Relaxed point defects in Cd2Be3SSe4 (P1)

Each is one defect in a periodic cell, named by the atoms that it adds and removes. Nearby atoms may have rearranged, and its site needn't be the most stable one. Unless it was free, the lattice is the bulk crystal's, which may come from another functional.

One Cd vacancy (Be24Cd15S8Se32, net moment 1.8 μB), relaxed in r2SCAN+rVV10:
79
Lattice="-10.1978 0.0253 -6.2605 -20.418 0.0323 0.0361 -24.8782 12.7116 -12.5315" pbc="T T T"
Se -46.628 10.822 -16.27
Se -36.403 10.799 -16.252
Se -32.782 12.059 -16.275
Se -42.999 12.068 -16.243
Be -34.228 10.424 -15.749
Be -44.478 10.458 -15.687
Be -40.823 11.883 -15.653
Be -30.611 11.869 -15.681
Se -28.087 9.042 -13.549
Se -38.234 9.09 -13.522
Se -34.165 10.401 -13.504
Se -44.476 10.466 -13.464
S -40.54 11.837 -13.512
S -30.336 11.832 -13.535
Se -41.714 8.355 -13.168
Se -35.188 7.041 -13.134
Se -24.97 7.044 -13.115
Se -31.624 8.454 -13.143
Be -27.236 7.11 -12.673
Be -40.16 9.911 -12.654
Be -37.379 7.171 -12.644
Be -29.968 9.927 -12.647
Cd -26.469 10.884 -12.614
Cd -36.629 10.961 -12.619
Cd -42.874 12.341 -12.594
Cd -32.647 12.357 -12.588
Be -23.44 8.584 -12.489
Be -33.75 8.54 -12.362
Se -37.59 7.29 -10.373
Se -27.393 7.273 -10.392
S -23.431 8.647 -10.395
Se -39.971 10.048 -10.377
Se -29.757 10.036 -10.382
S -33.688 8.659 -10.312
Se -30.579 5.676 -10.229
Se -34.179 4.459 -9.994
Se -23.945 4.451 -9.976
Se -20.319 5.699 -10.011
Be -31.993 4.146 -9.474
Be -28.467 5.531 -9.452
Cd -24.966 6.84 -9.507
Cd -31.327 8.057 -9.548
Cd -21.126 8.11 -9.473
Be -38.046 9.299 -9.495
Be -27.828 9.28 -9.51
Be -21.77 4.107 -9.398
Cd -35.184 6.82 -9.424
Be -18.148 5.508 -9.338
Se -25.784 2.738 -7.254
Se -15.58 2.704 -7.278
S -17.95 5.439 -7.271
S -28.148 5.474 -7.28
Se -32.013 4.117 -7.236
Se -21.718 4.196 -7.175
Se -12.473 0.687 -6.858
Se -22.673 0.759 -6.885
Se -29.256 2.001 -6.855
Se -19.045 1.987 -6.869
Be -24.889 0.845 -6.377
Be -14.678 0.833 -6.397
Be -27.712 3.579 -6.383
Be -17.509 3.604 -6.422
Cd -24.147 4.587 -6.335
Cd -13.986 4.571 -6.346
Cd -30.453 5.994 -6.321
Be -21.16 2.329 -6.175
Be -10.977 2.266 -6.207
Se -25.124 0.931 -4.108
Se -14.928 0.922 -4.122
S -21.213 2.323 -4.092
S -10.993 2.334 -4.111
Se -27.498 3.711 -4.114
Se -17.286 3.699 -4.135
Cd -22.697 0.507 -3.183
Cd -12.488 0.499 -3.245
Cd -18.894 1.836 -3.221
Cd -8.683 1.815 -3.227
Be -25.578 2.949 -3.221
Be -15.372 2.944 -3.235
